Relaxed point defects in Rh2Mg3Cd3 (R3m)

Each is one defect in a periodic cell, named by the atoms that it adds and removes. Nearby atoms may have rearranged, and its site needn't be the most stable one. Unless it was free, the lattice is the bulk crystal's, which may come from another functional.

One Mg vacancy (Cd21Mg20Rh14), relaxed in r2SCAN:
55
Lattice="-2.304 -6.6512 7.5271 -6.9121 -1.3302 -7.5271 4.6081 -5.321 -7.5271" pbc="T T T"
Mg -2.304 -6.651 -12.357
Cd -2.069 -9.389 -10.214
Cd -4.793 -5.485 -10.214
Cd -0.05 -5.079 -10.214
Cd -2.304 -6.651 -9.513
Mg -0.005 -8.116 -8.544
Mg -4.723 -7.91 -8.544
Mg -2.185 -3.927 -8.544
Rh -2.42 -9.283 -7.409
Rh 0.034 -5.436 -7.409
Rh -4.525 -5.234 -7.409
Mg -2.304 -6.651 -6.663
Mg -4.622 -10.698 -6.596
Mg 2.36 -6.635 -6.596
Mg -4.65 -2.62 -6.596
Cd -4.551 -8.004 -5.711
Cd -0.009 -7.921 -5.711
Cd -2.352 -4.029 -5.711
Cd -2.281 -11.955 -5.555
Cd -6.909 -4.02 -5.555
Cd 2.278 -3.979 -5.555
Mg -2.329 -9.311 -4.516
Mg -4.595 -5.3 -4.516
Mg 0.012 -5.343 -4.516
Rh -4.762 -10.763 -3.853
Rh -2.304 -6.651 -3.898
Rh 2.486 -6.723 -3.853
Rh -4.636 -2.467 -3.853
Rh -0.034 -10.685 -3.792
Rh -6.932 -6.6 -3.792
Rh 0.054 -2.669 -3.792
Cd -4.729 -8.101 -2.912
Cd 0.164 -8.026 -2.912
Cd -2.347 -3.826 -2.912
Cd -7.01 -9.389 -1.877
Cd 2.42 -9.358 -1.877
Cd -2.322 -1.207 -1.877
Cd -2.27 -8.429 -1.577
Cd -3.86 -5.792 -1.577
Cd -0.782 -5.733 -1.577
Mg -0.115 -10.524 -0.944
Mg -6.753 -6.611 -0.944
Mg -0.045 -2.819 -0.944
Rh -4.632 -8.042 0.05
Rh 0.065 -7.972 0.05
Rh -2.345 -3.939 0.05
Mg -2.312 -9.456 1.004
Mg 0.129 -5.255 1.004
Mg -4.73 -5.242 1.004
Cd -2.304 -6.651 1.079
Mg -4.475 -7.943 2.759
Mg -0.1 -7.886 2.759
Mg -2.337 -4.125 2.759
Cd -2.304 -6.651 4.484
Rh -2.304 -6.651 7.398
